Relaxed structures from a DFT study of these cases:
- the reaction AlCl3(PMe3)* + PMe3(g) → AlCl3(PMe3)2* at a top Al atom (originally bonded to 3 O) on bare amorphous Al2O3
- the reaction AlCl3(PMe3)2* + 3 H* (on O) → Al vacancy holding 3 H + AlCl3(PMe3)2(g) at a top Al atom (originally bonded to 3 O) on bare amorphous Al2O3
- the reaction Al* + 3 HCl(g) + 2 PMe3(g) → Al vacancy holding 3 H + AlCl3(PMe3)2(g) at a top Al atom (originally bonded to 3 O) on bare amorphous Al2O3
- a top Al atom (originally bonded to 3 O) carrying 3 Cl and 1 PMe3 (the surface has 3 H on its O atoms) on bare amorphous Al2O3
- a top Al atom (originally bonded to 3 O) carrying 3 Cl and 2 PMe3 (the surface has 3 H on its O atoms) on bare amorphous Al2O3

They can include metastable forms and reference structures, such as a clean host or a free molecule. Learned potentials proposed many of the starting structures, and made any amorphous part.

A slab (Al36C6Cl3H27O57P2), relaxed in r2SCAN+rVV10 with the first 52 atoms held:
131
Lattice="10.3634 0 0 -0.0736 10.699 0 0 0 30" pbc="T T F"
H 0.559 4.656 6
H 9.607 0.713 6.199
H 5.632 10.403 6.731
O 0.467 5.129 6.829
O 9.748 10.666 6.761
H 9.216 6.821 7.071
O 5.081 10.394 7.52
H 5.85 3.325 7.611
H 1.074 0.032 7.696
O 8.667 6.339 7.703
O 9.895 2.857 7.856
O 7.309 9.059 7.923
O 7.394 1.112 8.008
O 5.21 2.731 8.013
O 2.407 3.369 8.13
Al 9.449 4.684 8.081
Al 1.776 5.05 8.104
O 2.843 6.349 8.106
Al 8.641 10.293 8.097
O 1.708 0.529 8.281
Al 1.059 2.227 8.485
Al 5.694 1.061 8.626
O 7.882 4.029 8.639
O 9.609 8.793 8.656
Al 8.473 2.212 8.85
Al 5.698 9.097 8.78
Al 8.071 7.672 8.858
O 3.776 9.044 9.201
Al 3.864 3.176 9.336
O 0.419 4.942 9.326
O 9.387 0.712 9.424
Al 3.141 7.388 9.432
O 4.031 1.361 9.509
O 6.329 7.542 9.528
Al 2.936 10.63 9.5
O 5.972 10.427 9.972
Al 6.879 4.149 10.114
O 0.801 2.328 10.245
O 5.134 4.168 10.174
Al 10.305 8.272 10.16
O 1.593 7.613 10.329
O 9.011 7.104 10.36
O 7.605 2.534 10.503
O 2.728 4.054 10.619
Al 0.226 0.58 10.739
O 4.096 6.629 10.674
Al 0.954 4.024 10.781
O 1.936 10.629 10.955
O 7.274 5.504 11.122
Al 5.875 6.843 11.183
O 9.971 9.604 11.252
Al 4.009 4.947 11.604
Al 5.923 10.124 11.714
Al 8.945 6.018 11.776
Al 8.123 1.833 12.025
O 10.112 4.589 11.979
Al 1.775 7.194 12.044
O 9.812 1.337 12.171
O 6.302 8.387 12.179
O 2.357 5.644 12.485
O 0.06 7.344 12.493
O 7.213 0.41 12.611
O 5.29 5.851 12.557
O 4.39 10.46 12.609
Al 2.493 10.259 12.657
O 2.683 8.411 12.922
Al 9.979 8.999 12.909
O 3.917 3.965 13.273
O 2.289 1.32 13.374
O 7.73 2.869 13.397
O 0.845 10.087 13.516
O 8.585 5.815 13.55
Al 0.46 1.158 13.662
Al 9.912 4.574 13.858
Al 6.915 8.317 13.864
O 8.515 9.069 13.884
Al 3.381 2.483 14.007
Al 2.551 5.06 14.144
O 0.144 2.894 14.218
Al 5.178 5.745 14.246
Al 7.867 0.058 14.405
Al 4.764 10.566 14.387
O 4.861 1.682 14.526
Al 6.329 2.72 14.562
O 0.876 5.444 14.699
Al 2.901 8.098 14.682
O 6.303 9.781 14.722
O 9.459 0.767 14.797
O 3.612 6.382 14.82
O 6.482 6.882 14.759
Al 8.86 2.464 14.967
O 6.115 4.428 15.019
Al 7.66 5.477 15.024
H 0.806 6.395 15.011
O 2.547 3.512 15.232
O 3.587 9.604 15.153
H 1.616 3.281 15.397
O 8.79 4.179 15.443
O 7.32 1.599 15.484
O 1.385 7.792 15.516
H 0.819 8.561 15.624
Cl 8.696 6.958 16.72
H 5.376 7.583 16.677
H 0.064 4.077 17.013
H 7.004 9.761 17.379
H 1.457 6.582 17.603
C 4.999 7.466 17.693
H 4.104 8.08 17.81
H 4.755 6.416 17.858
C 0.183 3.785 18.058
H 1.149 3.301 18.216
H 9.738 3.1 18.318
C 6.619 9.716 18.398
H 5.7 10.302 18.444
C 1.524 6.244 18.64
H 2.421 5.635 18.768
P 6.302 7.984 18.839
Al 8.305 6.554 18.932
P 0.048 5.281 19.07
H 7.36 10.136 19.077
H 1.579 7.12 19.288
Cl 7.105 4.794 19.387
Cl 9.154 7.958 20.396
H 4.608 8.69 20.426
C 5.493 8.052 20.464
H 1.284 4.162 20.834
C 0.341 4.709 20.769
H 5.203 7.043 20.758
H 9.885 4.057 21.072
H 6.195 8.441 21.201
H 0.369 5.568 21.438

A slab (Al36C6Cl3H27O57P2), relaxed in r2SCAN+rVV10 with the first 52 atoms held:
131
Lattice="10.3634 0 0 -0.0736 10.699 0 0 0 30" pbc="T T F"
H 0.559 4.656 6
H 9.607 0.713 6.199
H 5.632 10.403 6.731
O 0.467 5.129 6.829
O 9.748 10.666 6.761
H 9.216 6.821 7.071
O 5.081 10.394 7.52
H 5.85 3.325 7.611
H 1.074 0.032 7.696
O 8.667 6.339 7.703
O 9.895 2.857 7.856
O 7.309 9.059 7.923
O 7.394 1.112 8.008
O 5.21 2.731 8.013
O 2.407 3.369 8.13
Al 9.449 4.684 8.081
Al 1.776 5.05 8.104
O 2.843 6.349 8.106
Al 8.641 10.293 8.097
O 1.708 0.529 8.281
Al 1.059 2.227 8.485
Al 5.694 1.061 8.626
O 7.882 4.029 8.639
O 9.609 8.793 8.656
Al 8.473 2.212 8.85
Al 5.698 9.097 8.78
Al 8.071 7.672 8.858
O 3.776 9.044 9.201
Al 3.864 3.176 9.336
O 0.419 4.942 9.326
O 9.387 0.712 9.424
Al 3.141 7.388 9.432
O 4.031 1.361 9.509
O 6.329 7.542 9.528
Al 2.936 10.63 9.5
O 5.972 10.427 9.972
Al 6.879 4.149 10.114
O 0.801 2.328 10.245
O 5.134 4.168 10.174
Al 10.305 8.272 10.16
O 1.593 7.613 10.329
O 9.011 7.104 10.36
O 7.605 2.534 10.503
O 2.728 4.054 10.619
Al 0.226 0.58 10.739
O 4.096 6.629 10.674
Al 0.954 4.024 10.781
O 1.936 10.629 10.955
O 7.274 5.504 11.122
Al 5.875 6.843 11.183
O 9.971 9.604 11.252
Al 4.009 4.947 11.604
Al 5.929 10.121 11.713
Al 8.941 6.024 11.786
Al 8.123 1.829 12.027
O 10.107 4.594 11.978
Al 1.767 7.192 12.039
O 9.81 1.337 12.167
O 6.304 8.383 12.184
O 2.365 5.648 12.472
O 0.051 7.341 12.496
O 7.204 0.415 12.623
O 5.289 5.861 12.567
O 4.388 10.453 12.593
Al 2.489 10.259 12.657
O 2.67 8.409 12.917
Al 9.979 9.002 12.909
O 3.906 3.956 13.254
O 2.287 1.32 13.366
O 7.741 2.875 13.4
O 0.844 10.089 13.514
O 8.575 5.807 13.578
Al 0.459 1.159 13.656
Al 9.913 4.571 13.854
Al 6.924 8.309 13.868
O 8.512 9.07 13.873
Al 3.374 2.483 14.001
Al 2.562 5.06 14.126
O 0.15 2.896 14.21
Al 5.186 5.77 14.257
Al 7.873 0.042 14.435
Al 4.76 10.563 14.364
O 4.855 1.675 14.513
Al 6.326 2.7 14.537
O 0.883 5.457 14.652
Al 2.878 8.109 14.674
O 6.291 9.771 14.724
O 9.458 0.776 14.785
O 3.611 6.394 14.815
O 6.519 6.879 14.795
Al 8.867 2.465 14.968
O 6.091 4.404 14.989
Al 7.627 5.417 15.047
H 0.809 6.408 14.957
O 3.558 9.627 15.123
O 2.547 3.521 15.226
H 1.613 3.296 15.388
O 7.316 1.6 15.486
O 8.822 4.181 15.46
O 1.379 7.787 15.53
H 0.795 8.531 15.707
H 5.254 7.975 16.531
H 1.187 6.091 17.067
Cl 9.092 9.201 17.146
H 10.313 4.856 17.326
H 6.35 10.682 17.33
C 4.823 7.957 17.53
H 3.884 8.513 17.525
Cl 7.528 5.919 17.583
C 0.722 5.451 17.815
H 4.65 6.917 17.81
H 1.48 4.797 18.254
C 5.959 10.484 18.329
H 5.01 0.161 18.4
Al 8.32 7.821 18.619
P 6.001 8.704 18.677
H 1.658 8.204 18.755
H 6.667 0.304 19.049
P 0.002 6.513 19.088
C 1.392 7.565 19.599
H 2.254 6.954 19.873
H 9.304 4.672 20.212
H 4.156 8.942 20.221
C 5.173 8.551 20.29
H 1.093 8.19 20.44
C 10.074 5.393 20.491
H 5.136 7.502 20.586
H 0.625 4.854 20.744
Cl 8.515 8.532 20.714
H 5.733 9.1 21.045
H 9.729 5.962 21.353

A slab (Al36C6Cl3H27O57P2), relaxed in r2SCAN+rVV10 with the first 52 atoms held:
131
Lattice="10.3634 0 0 -0.0736 10.699 0 0 0 30" pbc="T T F"
H 0.559 4.656 6
H 9.607 0.713 6.199
H 5.632 10.403 6.731
O 0.467 5.129 6.829
O 9.748 10.666 6.761
H 9.216 6.821 7.071
O 5.081 10.394 7.52
H 5.85 3.325 7.611
H 1.074 0.032 7.696
O 8.667 6.339 7.703
O 9.895 2.857 7.856
O 7.309 9.059 7.923
O 7.394 1.112 8.008
O 5.21 2.731 8.013
O 2.407 3.369 8.13
Al 9.449 4.684 8.081
Al 1.776 5.05 8.104
O 2.843 6.349 8.106
Al 8.641 10.293 8.097
O 1.708 0.529 8.281
Al 1.059 2.227 8.485
Al 5.694 1.061 8.626
O 7.882 4.029 8.639
O 9.609 8.793 8.656
Al 8.473 2.212 8.85
Al 5.698 9.097 8.78
Al 8.071 7.672 8.858
O 3.776 9.044 9.201
Al 3.864 3.176 9.336
O 0.419 4.942 9.326
O 9.387 0.712 9.424
Al 3.141 7.388 9.432
O 4.031 1.361 9.509
O 6.329 7.542 9.528
Al 2.936 10.63 9.5
O 5.972 10.427 9.972
Al 6.879 4.149 10.114
O 0.801 2.328 10.245
O 5.134 4.168 10.174
Al 10.305 8.272 10.16
O 1.593 7.613 10.329
O 9.011 7.104 10.36
O 7.605 2.534 10.503
O 2.728 4.054 10.619
Al 0.226 0.58 10.739
O 4.096 6.629 10.674
Al 0.954 4.024 10.781
O 1.936 10.629 10.955
O 7.274 5.504 11.122
Al 5.875 6.843 11.183
O 9.971 9.604 11.252
Al 4.009 4.947 11.604
Al 5.875 10.14 11.706
Al 8.919 6.046 11.793
O 10.17 4.69 11.933
Al 8.094 1.827 12.02
O 9.782 1.38 12.145
Al 1.802 7.182 12.057
O 6.293 8.405 12.161
O 0.053 7.336 12.527
O 7.187 0.41 12.584
O 2.438 5.63 12.633
O 5.204 5.951 12.623
O 4.348 10.509 12.579
O 4.523 3.464 12.712
Al 2.45 10.355 12.685
O 2.598 8.474 12.93
Al 9.995 9.032 12.926
O 2.173 1.464 13.286
O 7.597 2.853 13.398
O 0.793 10.188 13.542
O 8.586 5.649 13.624
Al 0.38 1.279 13.67
Al 10.074 4.685 13.728
Al 3.383 2.599 13.779
Al 6.894 8.391 13.848
Al 5.879 3.106 13.88
O 8.504 9.107 13.871
O 10.263 3.036 14.209
Al 5.166 6.035 14.328
Al 4.8 0.008 14.359
Al 7.813 0.064 14.36
Al 2.457 5.374 14.394
O 4.808 1.76 14.495
O 9.333 0.883 14.742
Al 2.789 8.322 14.714
O 6.228 9.825 14.669
O 6.041 4.583 14.827
O 0.761 5.618 14.82
O 6.55 7.008 14.808
O 2.879 3.823 14.858
O 3.591 6.671 14.904
Al 8.64 2.556 14.957
Al 7.611 5.508 15.133
H 0.618 6.577 15.105
O 3.434 9.857 15.073
O 7.179 1.533 15.487
O 1.271 7.963 15.526
H 0.703 8.714 15.714
O 8.447 4.049 15.919
H 1.308 2.856 16.082
H 6.945 1.453 16.419
Cl 8.748 6.695 16.796
H 0.449 1.685 17.14
C 1.164 2.508 17.102
H 1.482 5.955 17.237
H 2.13 2.176 17.489
H 2.755 4.758 17.593
Al 8.41 4.316 17.737
Cl 6.176 4.71 17.845
C 1.814 5.192 17.938
P 0.545 3.885 18.112
Cl 8.227 2.194 18.488
H 1.984 5.672 18.902
H 7.285 7.627 19.115
H 10.142 7.273 19.605
C 0.885 3.212 19.78
H 0.353 2.267 19.882
H 1.959 3.042 19.882
P 8.4 5.639 19.899
H 6.157 6.523 19.9
C 7.15 6.961 19.966
C 9.889 6.573 20.403
H 0.558 3.881 20.574
H 0.379 5.92 20.57
H 7.259 7.522 20.897
H 7.02 4.133 21.139
C 7.982 4.605 21.34
H 9.69 7.133 21.319
H 8.719 3.812 21.465
H 7.917 5.199 22.254
